Relaxed structures from a DFT study of Hf on Ge's site in Ge4Se3S (P-1)

They can include metastable forms and reference structures, such as a clean host or a free molecule. Learned potentials proposed many of the starting structures, and made any amorphous part.

A periodic cell (Ge31HfS8Se24, charge +2), relaxed in r2SCAN+rVV10:
64
Lattice="-11.7588 0.0165 -0.0215 3.5389 -2.9523 -10.8487 -3.7098 -11.5476 0.0072" pbc="T T T"
Hf -11.475 -13.662 -9.915
Ge -5.976 -13.301 -9.663
Ge -7.058 -7.552 -9.661
Ge -3.45 -10.541 -9.479
Ge -1.098 -7.712 -9.53
Se -2.334 -13.952 -9.368
Ge -9.191 -10.543 -9.421
Ge 1.346 -4.962 -9.412
Ge -4.599 -4.711 -9.409
Se 0.065 -11.073 -9.339
Se -8.572 -13.713 -9.2
Se -5.985 -10.816 -9.211
Se -9.489 -8.023 -9.244
Se -3.592 -8.03 -9.216
Se -1.184 -5.188 -9.239
Se -7.152 -4.91 -9.213
Se -7.684 -2.171 -7.199
Se -1.728 -2.187 -7.173
S -2.913 -11.012 -7.134
Se -6.57 -7.855 -7.12
S -4.115 -5.091 -7.07
S -8.888 -10.821 -7.017
Se -0.632 -8.1 -7.044
S -10.028 -5.164 -7.04
Ge -2.877 -13.402 -6.878
Ge -12.293 -10.636 -6.848
Ge -1.715 -4.71 -6.778
Ge -6.501 -10.4 -6.71
Ge -9.896 -7.597 -6.714
Ge -4.057 -7.514 -6.735
Ge -8.911 -13.231 -6.611
Ge -7.668 -4.689 -6.65
Ge -8.971 -1.167 -4.206
Ge -10.208 -9.739 -4.108
Ge -7.897 -6.966 -4.091
Ge -2.055 -6.895 -4.087
Ge -5.431 -4.017 -4.118
Ge 0.428 -3.948 -4.137
Ge -3.143 -1.172 -4.125
Ge -4.37 -9.696 -4.008
Se -10.173 -12.289 -3.846
Se -4.308 -12.255 -3.802
Se -5.385 -6.558 -3.764
Se -11.295 -6.461 -3.804
S -8.932 -3.568 -3.84
S -3.053 -3.579 -3.79
S -7.834 -9.372 -3.692
S -1.981 -9.337 -3.695
Se -9.387 -0.71 -1.668
Se -10.823 -9.326 -1.58
Se -8.345 -6.457 -1.611
Se -2.44 -6.439 -1.593
Se -5.957 -3.626 -1.632
Se -11.867 -3.497 -1.611
Se -3.515 -0.738 -1.626
Se -4.815 -9.404 -1.477
Ge -13.269 -9.754 -1.439
Ge -8.478 -3.928 -1.436
Ge -2.647 -3.9 -1.391
Ge -0.125 -1.046 -1.392
Ge -7.369 -9.778 -1.294
Ge -10.846 -6.77 -1.302
Ge -6.019 -1.115 -1.314
Ge -4.914 -6.812 -1.219

A periodic cell (Ge31HfS8Se24), relaxed in r2SCAN+rVV10:
64
Lattice="-11.7588 0.0165 -0.0215 3.5389 -2.9523 -10.8487 -3.7098 -11.5476 0.0072" pbc="T T T"
Hf -11.613 -13.484 -10.021
Ge -5.991 -13.31 -9.667
Ge -7.059 -7.479 -9.675
Ge -3.441 -10.563 -9.454
Ge -1.088 -7.702 -9.495
Ge -4.603 -4.685 -9.471
Se -2.418 -13.907 -9.363
Ge -9.225 -10.518 -9.438
Ge 1.331 -4.894 -9.446
Se 0.062 -10.972 -9.313
Se -9.481 -7.962 -9.258
Se -8.585 -13.714 -9.226
Se -5.966 -10.826 -9.209
Se -3.581 -8.047 -9.212
Se -1.192 -5.185 -9.219
Se -7.139 -4.864 -9.247
Se -7.698 -2.134 -7.224
S -2.91 -10.987 -7.103
Se -6.572 -7.862 -7.105
S -10.009 -5.128 -7.064
S -4.104 -5.096 -7.098
Se -1.757 -2.204 -7.128
S -8.87 -10.836 -7.018
Se -0.647 -8.068 -6.997
Ge -2.907 -13.386 -6.848
Ge -12.284 -10.623 -6.788
Ge -6.497 -10.414 -6.703
Ge -9.898 -7.554 -6.727
Ge -4.069 -7.509 -6.736
Ge -7.645 -4.651 -6.678
Ge -1.716 -4.725 -6.75
Ge -8.92 -13.259 -6.637
Ge -8.879 -1.272 -4.32
Ge -11.295 -3.986 -4.159
Ge -10.194 -9.779 -4.102
Ge -7.892 -6.987 -4.102
Ge -2.046 -6.972 -4.063
Ge -5.409 -3.997 -4.12
Ge -3.092 -1.166 -4.109
Ge -4.372 -9.714 -4.008
Se -10.085 -12.32 -3.898
S -8.879 -3.705 -3.918
Se -4.267 -12.239 -3.768
Se -11.284 -6.508 -3.798
Se -5.377 -6.55 -3.764
S -3.025 -3.589 -3.785
S -7.819 -9.4 -3.706
S -2.021 -9.395 -3.593
Se -9.249 -0.833 -1.817
Se -10.858 -9.387 -1.563
Se -8.351 -6.508 -1.623
Se -2.433 -6.45 -1.592
Se -5.955 -3.616 -1.64
Se -11.797 -3.519 -1.61
Se -3.494 -0.743 -1.607
Se -4.853 -9.373 -1.45
Ge -8.488 -3.957 -1.499
Ge -2.565 -3.898 -1.385
Ge -13.346 -9.933 -1.3
Ge -7.416 -9.778 -1.298
Ge -10.865 -6.821 -1.288
Ge -6.007 -1.095 -1.335
Ge 0.069 -0.959 -1.328
Ge -4.921 -6.797 -1.218

A periodic cell (Ge31HfS8Se24, atomic moments summing to 1.1 μB), relaxed in r2SCAN+rVV10:
64
Lattice="-11.7588 0.0165 -0.0215 3.5389 -2.9523 -10.8487 -3.7098 -11.5476 0.0072" pbc="T T T"
Hf -11.641 -13.587 -9.973
Ge -5.983 -13.326 -9.652
Ge -7.081 -7.499 -9.684
Ge -9.23 -10.514 -9.46
Ge -1.099 -7.704 -9.517
Ge -4.619 -4.689 -9.451
Ge -3.452 -10.567 -9.437
Ge 1.324 -4.906 -9.444
Se -2.455 -13.932 -9.341
Se 0.046 -10.995 -9.332
Se -8.573 -13.71 -9.233
Se -5.985 -10.826 -9.203
Se -9.502 -7.981 -9.249
Se -3.594 -8.046 -9.213
Se -1.201 -5.189 -9.23
Se -7.163 -4.882 -9.213
Se -7.693 -2.138 -7.211
S -2.927 -10.999 -7.078
Se -6.582 -7.846 -7.111
S -4.126 -5.097 -7.089
Se -1.749 -2.203 -7.128
S -8.899 -10.817 -7.043
Se -0.641 -8.081 -7.019
S -10.04 -5.136 -7.042
Ge -12.3 -10.628 -6.818
Ge -1.727 -4.724 -6.761
Ge 0.806 -1.864 -6.836
Ge -6.524 -10.398 -6.706
Ge -9.899 -7.565 -6.706
Ge -4.073 -7.509 -6.735
Ge -8.909 -13.236 -6.628
Ge -7.681 -4.654 -6.644
Ge -8.892 -1.222 -4.293
Ge -11.308 -3.957 -4.172
Ge -10.192 -9.753 -4.127
Ge -7.889 -6.97 -4.097
Ge -2.052 -6.932 -4.088
Ge -5.416 -3.986 -4.112
Ge -3.112 -1.154 -4.1
Ge -4.356 -9.715 -4.002
Se -10.087 -12.311 -3.9
S -8.898 -3.646 -3.893
Se -4.259 -12.244 -3.76
Se -11.288 -6.492 -3.813
Se -5.378 -6.542 -3.76
S -3.04 -3.574 -3.772
S -7.821 -9.381 -3.714
S -1.991 -9.366 -3.674
Se -9.261 -0.804 -1.787
Se -10.793 -9.361 -1.585
Se -8.351 -6.487 -1.608
Se -2.435 -6.446 -1.593
Se -5.959 -3.615 -1.625
Se -11.825 -3.496 -1.59
Se -3.519 -0.734 -1.598
Se -4.837 -9.388 -1.451
Ge -8.486 -3.945 -1.47
Ge -13.275 -9.889 -1.382
Ge -2.604 -3.899 -1.364
Ge -7.403 -9.772 -1.288
Ge -10.859 -6.813 -1.294
Ge -6.038 -1.092 -1.324
Ge 0.019 -1.001 -1.337
Ge -4.915 -6.792 -1.209

A periodic cell (Ge31HfS8Se24, charge +1, atomic moments summing to 0.6 μB), relaxed in r2SCAN+rVV10:
64
Lattice="-11.7588 0.0165 -0.0215 3.5389 -2.9523 -10.8487 -3.7098 -11.5476 0.0072" pbc="T T T"
Hf -11.604 -13.55 -9.983
Ge -7.049 -7.498 -9.662
Ge -5.982 -13.321 -9.631
Ge -3.442 -10.558 -9.453
Ge -1.088 -7.706 -9.501
Se -2.41 -13.927 -9.357
Ge -9.233 -10.515 -9.423
Ge 1.321 -4.907 -9.419
Ge -4.607 -4.701 -9.443
Se 0.046 -11.001 -9.314
Se -8.56 -13.722 -9.213
Se -5.973 -10.828 -9.217
Se -9.474 -7.979 -9.243
Se -3.579 -8.043 -9.213
Se -1.203 -5.187 -9.228
Se -7.144 -4.893 -9.225
Se -7.683 -2.156 -7.222
S -2.907 -10.995 -7.11
Se -6.568 -7.861 -7.113
S -4.11 -5.099 -7.089
Se -1.756 -2.201 -7.126
S -8.865 -10.822 -7.024
Se -0.646 -8.076 -7.01
S -10.012 -5.143 -7.046
Ge -2.899 -13.394 -6.859
Ge -12.285 -10.622 -6.814
Ge -1.719 -4.725 -6.762
Ge -6.485 -10.405 -6.715
Ge -9.9 -7.568 -6.718
Ge -4.062 -7.512 -6.74
Ge -7.647 -4.667 -6.657
Ge -8.907 -13.246 -6.638
Ge -8.9 -1.236 -4.301
Ge -11.305 -3.963 -4.171
Ge -10.196 -9.763 -4.109
Ge -7.889 -6.975 -4.099
Ge -2.042 -6.938 -4.079
Ge -5.418 -4.007 -4.121
Ge -3.106 -1.164 -4.119
Ge -4.36 -9.725 -4.009
Se -10.107 -12.31 -3.883
S -8.897 -3.65 -3.889
Se -4.274 -12.255 -3.773
Se -5.375 -6.55 -3.766
Se -11.282 -6.489 -3.803
S -3.039 -3.579 -3.787
S -7.826 -9.385 -3.697
S -1.995 -9.368 -3.65
Se -9.283 -0.797 -1.794
Se -10.821 -9.364 -1.573
Se -8.351 -6.494 -1.618
Se -2.432 -6.44 -1.598
Se -5.949 -3.625 -1.636
Se -11.823 -3.508 -1.613
Se -3.503 -0.743 -1.619
Se -4.838 -9.386 -1.462
Ge -8.475 -3.953 -1.477
Ge -13.283 -9.887 -1.381
Ge -2.6 -3.893 -1.389
Ge -7.391 -9.783 -1.297
Ge -10.859 -6.808 -1.296
Ge -6.01 -1.109 -1.336
Ge 0.021 -1.016 -1.348
Ge -4.913 -6.799 -1.22

A periodic cell (Ge31HfS8Se24, charge +2), relaxed in r2SCAN+rVV10:
64
Lattice="-11.7588 0.0165 -0.0215 3.5389 -2.9523 -10.8487 -3.7098 -11.5476 0.0072" pbc="T T T"
Ge -11.853 -13.299 -9.625
Ge -6.97 -7.538 -9.554
Ge -9.448 -10.489 -9.473
Ge -5.922 -13.377 -9.442
Ge -1.018 -7.791 -9.419
Ge 1.346 -4.832 -9.447
Ge -4.561 -4.718 -9.402
Se -2.561 -13.822 -9.268
Se -9.468 -7.944 -9.27
Se -8.425 -13.728 -9.187
Ge -3.407 -10.63 -9.224
Se -1.154 -5.236 -9.197
Se -3.513 -8.11 -9.144
Se -7.071 -5.004 -9.14
Se -5.975 -10.878 -8.999
Se -0.168 -10.842 -8.965
S -9.992 -5.099 -7.07
S -4.078 -5.135 -7.056
Se -7.742 -1.999 -7.078
S -9.173 -10.776 -7.032
Se -6.543 -7.883 -7.018
Se -1.749 -2.288 -6.988
Se -0.494 -8.179 -6.863
S -2.775 -11.075 -6.826
Ge -8.93 -13.201 -6.708
Ge -9.783 -7.507 -6.749
Ge -4.023 -7.528 -6.696
Ge -1.695 -4.817 -6.73
Ge 0.784 -1.969 -6.749
Ge -7.675 -4.63 -6.619
Ge -6.629 -10.357 -6.536
Hf -12.025 -10.783 -6.17
Ge -4.191 -9.99 -4.503
Ge -1.814 -7.051 -4.454
Ge 0.379 -3.986 -4.168
Ge -5.446 -3.947 -4.179
Ge -3.105 -1.251 -4.235
S -1.744 -9.574 -4.079
Ge -10.256 -9.514 -4.081
Ge -7.901 -6.79 -4.139
Ge -9.181 -1.168 -4.078
Se -10.355 -12.117 -4.047
S -7.924 -9.237 -3.877
Se -5.386 -6.468 -3.862
S -8.99 -3.502 -3.866
Se -4.281 -12.43 -3.837
Se -11.152 -6.512 -3.845
S -3.071 -3.624 -3.831
Se -4.815 -9.418 -1.923
Se -2.415 -6.589 -1.811
Se -10.75 -9.32 -1.659
Se -11.863 -3.636 -1.668
Se -5.99 -3.492 -1.688
Se -9.46 -0.69 -1.653
Se -3.598 -0.664 -1.742
Ge -13.292 -9.677 -1.624
Se -8.324 -6.376 -1.628
Ge -7.307 -9.679 -1.502
Ge -2.615 -4.076 -1.456
Ge -4.879 -6.932 -1.402
Ge -8.494 -3.841 -1.447
Ge -6.062 -0.997 -1.365
Ge -10.825 -6.76 -1.309
Ge -0.227 -1.117 -1.296

A periodic cell (Ge31HfS8Se24), relaxed in r2SCAN+rVV10:
64
Lattice="-11.7588 0.0165 -0.0215 3.5389 -2.9523 -10.8487 -3.7098 -11.5476 0.0072" pbc="T T T"
Ge -6.963 -7.53 -9.563
Ge -5.912 -13.422 -9.492
Ge -11.826 -13.253 -9.503
Ge -9.426 -10.479 -9.455
Ge -1.04 -7.718 -9.466
Ge 1.355 -4.784 -9.411
Ge -4.573 -4.723 -9.402
Ge -3.448 -10.583 -9.33
Se -2.547 -13.791 -9.21
Se -8.42 -13.743 -9.182
Se -5.981 -10.879 -9.151
Se -9.452 -7.95 -9.242
Se -1.154 -5.181 -9.152
Se -3.537 -8.072 -9.142
Se -7.083 -4.998 -9.149
Se -0.177 -10.763 -8.988
Se -11.422 -13.404 -6.953
S -8.966 -10.8 -7.05
Se -6.549 -7.919 -7.034
S -4.113 -5.141 -7.031
S -9.975 -5.049 -7.031
Se -1.812 -2.27 -7.003
S -3.011 -11.044 -6.898
Se -0.547 -8.036 -6.903
Ge -8.869 -13.187 -6.673
Ge -6.541 -10.444 -6.662
Ge -9.825 -7.473 -6.702
Ge -4.05 -7.535 -6.674
Ge -1.749 -4.776 -6.673
Ge 0.717 -1.917 -6.687
Ge -7.661 -4.571 -6.613
Hf -12.422 -10.577 -6.273
Ge -1.907 -6.97 -4.379
Ge -4.313 -9.887 -4.329
Ge -10.296 -9.904 -4.188
Ge -7.959 -6.918 -4.201
Ge 0.462 -3.935 -4.17
Ge -12.523 -12.595 -4.104
S -1.871 -9.471 -4.063
Ge -5.472 -3.965 -4.099
Ge -3.111 -1.193 -4.141
S -7.951 -9.393 -3.905
Se -11.2 -6.489 -3.868
Se -5.421 -6.518 -3.872
S -8.897 -3.468 -3.873
Se -4.276 -12.383 -3.843
S -3.074 -3.604 -3.81
Se -10.072 -12.356 -3.634
Se -4.835 -9.429 -1.797
Se -2.461 -6.543 -1.778
Se -10.789 -9.364 -1.744
Se -8.377 -6.426 -1.667
Se -11.818 -3.608 -1.672
Se -9.423 -0.656 -1.683
Ge -13.282 -9.693 -1.56
Se -5.923 -3.678 -1.561
Se -3.476 -0.712 -1.599
Ge -7.352 -9.729 -1.503
Ge -4.943 -6.908 -1.403
Ge -10.872 -6.819 -1.355
Ge -2.587 -4.02 -1.447
Ge -8.462 -3.901 -1.441
Ge -0.18 -1.088 -1.327
Ge -5.945 -1.152 -1.122

A periodic cell (Ge31HfS8Se24, atomic moments summing to 1.1 μB), relaxed in r2SCAN+rVV10:
64
Lattice="-11.7588 0.0165 -0.0215 3.5389 -2.9523 -10.8487 -3.7098 -11.5476 0.0072" pbc="T T T"
Ge -5.931 -13.428 -9.521
Ge -11.819 -13.247 -9.514
Ge -6.967 -7.558 -9.513
Ge -3.42 -10.632 -9.364
Ge -9.386 -10.498 -9.427
Ge -1.035 -7.751 -9.425
Ge -4.574 -4.75 -9.406
Ge 1.356 -4.782 -9.413
Se -8.439 -13.768 -9.215
Se -2.544 -13.785 -9.216
Se -5.96 -10.894 -9.198
Se -3.532 -8.1 -9.174
Se -9.452 -7.962 -9.205
Se -1.149 -5.198 -9.17
Se -7.081 -5.018 -9.14
Se -0.123 -10.786 -8.913
S -8.861 -10.848 -7.05
Se -6.514 -7.952 -7.01
S -4.092 -5.162 -7.048
S -9.974 -5.086 -7.043
Se -1.821 -2.265 -7.024
Se -7.705 -1.915 -6.969
S -3.07 -11.039 -6.933
Se -0.585 -8.041 -6.863
Ge -8.846 -13.232 -6.714
Ge -6.458 -10.488 -6.692
Ge -4.009 -7.565 -6.708
Ge -9.841 -7.492 -6.671
Ge -1.73 -4.774 -6.703
Ge 0.697 -1.88 -6.709
Ge -7.656 -4.592 -6.621
Hf -12.49 -10.601 -6.21
Ge -1.921 -6.969 -4.362
Ge -10.298 -9.895 -4.226
Ge -4.463 -9.812 -4.219
Ge -7.911 -6.932 -4.179
Ge 0.447 -3.919 -4.157
Ge -12.516 -12.576 -4.104
S -1.951 -9.463 -4.068
Ge -5.446 -3.97 -4.101
Ge -3.13 -1.175 -4.128
S -7.857 -9.349 -3.868
Se -11.205 -6.464 -3.878
S -8.918 -3.451 -3.871
Se -4.321 -12.324 -3.836
Se -5.393 -6.511 -3.84
S -3.061 -3.588 -3.805
Se -10.059 -12.361 -3.709
Se -10.797 -9.369 -1.789
Se -2.446 -6.524 -1.753
Se -4.857 -9.401 -1.689
Se -8.363 -6.417 -1.663
Se -11.828 -3.59 -1.663
Se -9.421 -0.637 -1.702
Ge -13.312 -9.671 -1.621
Se -5.944 -3.64 -1.584
Se -3.5 -0.679 -1.607
Ge -7.409 -9.679 -1.486
Ge -8.48 -3.884 -1.46
Ge -4.922 -6.878 -1.351
Ge -10.854 -6.831 -1.37
Ge -2.59 -4.006 -1.444
Ge -0.175 -1.07 -1.342
Ge -5.969 -1.116 -1.186

A periodic cell (Ge31HfS8Se24, charge +1, atomic moments summing to 0.6 μB), relaxed in r2SCAN+rVV10:
64
Lattice="-11.7588 0.0165 -0.0215 3.5389 -2.9523 -10.8487 -3.7098 -11.5476 0.0072" pbc="T T T"
Ge -11.835 -13.269 -9.564
Ge -5.909 -13.4 -9.469
Ge -9.425 -10.468 -9.454
Ge -1.044 -7.736 -9.459
Ge -6.983 -7.512 -9.543
Ge 1.351 -4.792 -9.418
Ge -4.576 -4.721 -9.386
Ge -3.448 -10.587 -9.314
Se -2.546 -13.796 -9.226
Se -8.414 -13.736 -9.183
Se -3.543 -8.076 -9.152
Se -9.472 -7.935 -9.248
Se -5.988 -10.872 -9.122
Se -1.155 -5.197 -9.149
Se -7.091 -4.984 -9.121
Se -0.178 -10.785 -9.008
S -8.999 -10.801 -7.046
Se -6.551 -7.904 -7.025
S -9.989 -5.072 -7.04
S -4.109 -5.127 -7.029
Se -1.796 -2.265 -6.99
Se -7.715 -1.893 -7.017
S -2.988 -11.066 -6.892
Se -0.533 -8.05 -6.906
Ge -8.877 -13.202 -6.695
Ge -9.804 -7.491 -6.713
Ge -4.044 -7.528 -6.682
Ge -1.742 -4.774 -6.677
Ge 0.729 -1.946 -6.709
Ge -6.573 -10.423 -6.646
Ge -7.679 -4.566 -6.595
Hf -12.37 -10.63 -6.311
Ge -1.885 -6.986 -4.394
Ge -4.29 -9.904 -4.348
Ge -7.955 -6.89 -4.17
Ge 0.446 -3.941 -4.159
Ge -12.577 -12.625 -4.084
Ge -10.264 -9.851 -4.112
S -1.845 -9.496 -4.06
Ge -5.46 -3.96 -4.1
Ge -3.114 -1.207 -4.143
S -7.932 -9.345 -3.873
Se -11.194 -6.49 -3.87
Se -5.425 -6.514 -3.874
S -8.908 -3.461 -3.864
Se -4.283 -12.388 -3.837
S -3.064 -3.61 -3.818
Se -10.108 -12.334 -3.664
Se -4.835 -9.421 -1.815
Se -2.445 -6.558 -1.785
Se -10.783 -9.342 -1.698
Se -8.363 -6.418 -1.652
Se -11.832 -3.614 -1.667
Se -9.421 -0.667 -1.678
Ge -13.291 -9.685 -1.59
Se -5.938 -3.646 -1.577
Se -3.479 -0.707 -1.613
Ge -7.341 -9.72 -1.476
Ge -2.594 -4.04 -1.456
Ge -4.926 -6.906 -1.413
Ge -10.866 -6.794 -1.359
Ge -8.47 -3.893 -1.434
Ge -0.19 -1.094 -1.328
Ge -5.946 -1.133 -1.147

A periodic cell (Ge31HfS8Se24, charge +2), relaxed in r2SCAN+rVV10:
64
Lattice="-11.7588 0.0165 -0.0215 3.5389 -2.9523 -10.8487 -3.7098 -11.5476 0.0072" pbc="T T T"
Ge -3.561 -10.482 -9.614
Ge -5.944 -13.391 -9.505
Ge -1.1 -7.704 -9.506
Ge -6.98 -7.592 -9.52
Ge -11.736 -13.441 -9.392
Ge -9.32 -10.554 -9.406
Ge 1.371 -4.858 -9.381
Ge -4.517 -4.737 -9.37
Se -3.619 -7.973 -9.273
Se -2.476 -13.837 -9.155
Se -6.045 -10.868 -9.221
Se -9.48 -8.011 -9.226
Se -1.147 -5.178 -9.205
Se -7.047 -5.057 -9.158
Se -8.404 -13.764 -9.05
Se -0.104 -10.938 -9.126
S -3.12 -10.865 -7.192
S -8.919 -10.82 -7.02
Se -0.676 -8.076 -6.952
Se -6.546 -7.936 -7.016
S -9.99 -5.162 -7.037
S -4.043 -5.14 -7.021
Se -1.655 -2.222 -6.969
Ge -2.943 -13.211 -6.793
Ge -0.786 -10.56 -6.758
Se -7.684 -2.158 -6.839
Ge -6.519 -10.463 -6.706
Ge -9.881 -7.598 -6.715
Ge -4.014 -7.568 -6.743
Ge -1.644 -4.803 -6.712
Ge -7.633 -4.766 -6.64
Ge -8.863 -13.186 -6.52
Hf -12.914 -12.574 -4.453
Ge -2.97 -1.303 -4.31
Ge -1.962 -7.043 -4.184
Ge -7.9 -6.901 -4.173
Ge -5.399 -4.015 -4.221
Ge -4.262 -9.792 -4.104
Ge -10.241 -9.571 -4.107
Ge 0.261 -3.994 -4.099
Se -10.315 -12.144 -3.961
Se -5.384 -6.537 -3.865
S -9.087 -3.442 -3.924
Se -4.018 -12.339 -3.814
S -1.865 -9.526 -3.764
S -7.848 -9.305 -3.835
Se -11.262 -6.498 -3.825
S -3.007 -3.668 -3.827
Se -5.991 -3.544 -1.751
Se -9.317 -0.735 -1.763
Se -3.498 -0.725 -1.81
Se -2.454 -6.551 -1.668
Se -8.36 -6.377 -1.68
Se -4.852 -9.409 -1.649
Se -10.719 -9.331 -1.592
Se -11.842 -3.625 -1.602
Ge -7.373 -9.753 -1.489
Ge -8.502 -3.835 -1.502
Ge -6.015 -1.041 -1.456
Ge -13.203 -9.758 -1.366
Ge -4.956 -6.871 -1.374
Ge -2.609 -4.002 -1.414
Ge -10.844 -6.788 -1.301
Ge -0.043 -1.127 -1.241

A periodic cell (Ge31HfS8Se24), relaxed in r2SCAN+rVV10:
64
Lattice="-11.7588 0.0165 -0.0215 3.5389 -2.9523 -10.8487 -3.7098 -11.5476 0.0072" pbc="T T T"
Ge -3.548 -10.449 -9.602
Ge -5.903 -13.377 -9.464
Ge -1.094 -7.663 -9.497
Ge -6.983 -7.586 -9.531
Ge -11.737 -13.418 -9.419
Ge -9.354 -10.543 -9.4
Ge 1.385 -4.789 -9.383
Ge -4.499 -4.729 -9.388
Se -3.625 -7.921 -9.298
Se -6.046 -10.855 -9.239
Se -9.49 -7.995 -9.21
Se -7.03 -5.055 -9.162
Se -1.13 -5.13 -9.209
Se -2.444 -13.78 -9.065
Se -8.38 -13.745 -9.083
Se -0.116 -10.941 -9.091
S -3.155 -10.789 -7.204
S -8.89 -10.812 -7.016
Se -0.715 -8.032 -6.957
Se -6.533 -7.944 -7.027
S -9.985 -5.135 -7.038
S -4.036 -5.115 -7.037
Se -1.626 -2.184 -6.93
Ge -3.994 -7.545 -6.756
Se -7.653 -2.2 -6.831
Ge -0.851 -10.626 -6.654
Ge -6.488 -10.473 -6.713
Ge -9.943 -7.573 -6.698
Ge -1.631 -4.779 -6.707
Ge -2.854 -13.124 -6.648
Ge -7.615 -4.779 -6.641
Ge -8.805 -13.185 -6.537
Hf -12.798 -12.758 -4.548
Ge -2.953 -1.296 -4.296
Ge -10.223 -9.651 -4.154
Ge -1.981 -7.03 -4.152
Ge -7.884 -6.917 -4.169
Ge -5.403 -3.986 -4.18
Ge 0.359 -4.017 -4.154
Ge -4.281 -9.805 -4.142
Se -10.213 -12.202 -3.973
Se -3.967 -12.33 -3.866
Se -11.265 -6.569 -3.855
Se -5.37 -6.513 -3.856
S -9.072 -3.581 -3.899
S -1.913 -9.467 -3.772
S -7.833 -9.308 -3.819
S -3.019 -3.654 -3.808
Se -9.288 -0.73 -1.828
Se -3.488 -0.708 -1.773
Se -4.865 -9.41 -1.651
Se -8.366 -6.42 -1.673
Se -5.979 -3.565 -1.713
Se -10.713 -9.367 -1.626
Se -2.466 -6.531 -1.633
Se -11.834 -3.611 -1.631
Ge -7.388 -9.733 -1.463
Ge -8.497 -3.881 -1.464
Ge -6.004 -1.043 -1.459
Ge -13.206 -9.777 -1.398
Ge -2.587 -3.979 -1.391
Ge -4.963 -6.883 -1.346
Ge -10.857 -6.831 -1.341
Ge -0.009 -1.108 -1.302

A periodic cell (Ge31HfS8Se24, atomic moments summing to 1.1 μB), relaxed in r2SCAN+rVV10:
64
Lattice="-11.7588 0.0165 -0.0215 3.5389 -2.9523 -10.8487 -3.7098 -11.5476 0.0072" pbc="T T T"
Ge -3.559 -10.477 -9.585
Ge -5.916 -13.41 -9.488
Ge -1.109 -7.658 -9.522
Ge -6.987 -7.6 -9.513
Ge -11.749 -13.416 -9.399
Ge -9.364 -10.561 -9.399
Ge 1.362 -4.803 -9.401
Ge -4.518 -4.733 -9.384
Se -3.632 -7.956 -9.285
Se -2.482 -13.795 -9.155
Se -6.055 -10.873 -9.233
Se -9.49 -8.005 -9.225
Se -7.047 -5.066 -9.17
Se -1.158 -5.117 -9.225
Se -8.396 -13.759 -9.107
Se -0.131 -10.936 -9.08
S -3.15 -10.841 -7.172
S -8.9 -10.852 -7.018
Se -0.709 -8.02 -6.998
Se -6.546 -7.95 -7.01
S -9.994 -5.141 -7.047
S -4.054 -5.138 -7.029
Se -1.721 -2.213 -6.957
Se -7.636 -2.178 -6.826
Ge -2.905 -13.185 -6.727
Ge -6.505 -10.496 -6.715
Ge -9.938 -7.577 -6.716
Ge -4.012 -7.569 -6.747
Ge -7.627 -4.771 -6.651
Ge -1.654 -4.776 -6.711
Ge -0.831 -10.603 -6.641
Ge -8.77 -13.219 -6.537
Hf -12.819 -12.683 -4.509
Ge -2.957 -1.279 -4.301
Ge -10.251 -9.633 -4.153
Ge -2.006 -7.006 -4.189
Ge -7.901 -6.914 -4.176
Ge -5.401 -3.993 -4.194
Ge -4.264 -9.794 -4.138
Ge 0.325 -4.025 -4.127
Se -3.97 -12.335 -3.853
Se -10.231 -12.175 -3.942
Se -5.387 -6.523 -3.855
S -9.07 -3.536 -3.911
S -1.902 -9.437 -3.777
S -7.855 -9.309 -3.833
Se -11.29 -6.546 -3.841
S -3.013 -3.656 -3.819
Se -9.298 -0.731 -1.783
Se -3.496 -0.708 -1.768
Se -4.871 -9.401 -1.662
Se -8.363 -6.419 -1.665
Se -5.976 -3.557 -1.716
Se -10.735 -9.351 -1.617
Se -2.466 -6.529 -1.646
Se -11.837 -3.614 -1.623
Ge -7.39 -9.739 -1.475
Ge -8.491 -3.873 -1.477
Ge -13.219 -9.768 -1.367
Ge -2.599 -3.981 -1.404
Ge -6.013 -1.037 -1.421
Ge -4.964 -6.869 -1.347
Ge -10.858 -6.821 -1.321
Ge -0.023 -1.109 -1.285

A periodic cell (Ge31HfS8Se24, charge +1, atomic moments summing to 0.6 μB), relaxed in r2SCAN+rVV10:
64
Lattice="-11.7588 0.0165 -0.0215 3.5389 -2.9523 -10.8487 -3.7098 -11.5476 0.0072" pbc="T T T"
Ge -3.568 -10.47 -9.624
Ge -5.942 -13.384 -9.498
Ge -1.105 -7.691 -9.505
Ge -6.986 -7.586 -9.523
Ge -11.744 -13.434 -9.395
Ge -9.34 -10.55 -9.407
Ge 1.372 -4.832 -9.38
Ge -4.52 -4.73 -9.374
Se -3.626 -7.955 -9.289
Se -6.057 -10.866 -9.229
Se -9.491 -8.002 -9.227
Se -1.143 -5.165 -9.204
Se -7.048 -5.057 -9.154
Se -8.405 -13.751 -9.066
Se -2.476 -13.815 -9.125
Se -0.118 -10.939 -9.127
S -3.137 -10.84 -7.223
S -8.91 -10.817 -7.022
Se -0.693 -8.071 -6.958
Se -6.542 -7.936 -7.017
S -9.988 -5.157 -7.036
S -4.039 -5.129 -7.024
Se -1.655 -2.206 -6.959
Ge -4.007 -7.56 -6.751
Se -7.674 -2.174 -6.832
Ge -2.925 -13.176 -6.736
Ge -0.813 -10.586 -6.725
Ge -6.509 -10.465 -6.708
Ge -9.902 -7.598 -6.712
Ge -1.638 -4.79 -6.704
Ge -7.631 -4.77 -6.628
Ge -8.851 -13.186 -6.521
Hf -12.854 -12.621 -4.495
Ge -2.963 -1.294 -4.287
Ge -1.968 -7.064 -4.184
Ge -7.9 -6.896 -4.168
Ge -5.402 -4.001 -4.198
Ge -4.261 -9.814 -4.129
Ge -10.224 -9.603 -4.121
Ge 0.31 -4.01 -4.109
Se -10.252 -12.148 -3.963
Se -5.386 -6.527 -3.864
S -9.098 -3.496 -3.916
Se -4.028 -12.342 -3.819
S -1.871 -9.544 -3.767
S -7.83 -9.293 -3.828
Se -11.275 -6.536 -3.832
S -3.012 -3.664 -3.818
Se -9.32 -0.738 -1.777
Se -3.503 -0.718 -1.782
Se -4.864 -9.405 -1.666
Se -2.452 -6.551 -1.666
Se -8.363 -6.387 -1.676
Se -5.995 -3.544 -1.737
Se -10.723 -9.343 -1.606
Se -11.851 -3.625 -1.607
Ge -7.383 -9.743 -1.481
Ge -8.513 -3.84 -1.505
Ge -6.019 -1.036 -1.461
Ge -13.212 -9.773 -1.369
Ge -4.951 -6.877 -1.369
Ge -2.609 -4.003 -1.408
Ge -10.85 -6.804 -1.317
Ge -0.047 -1.121 -1.255
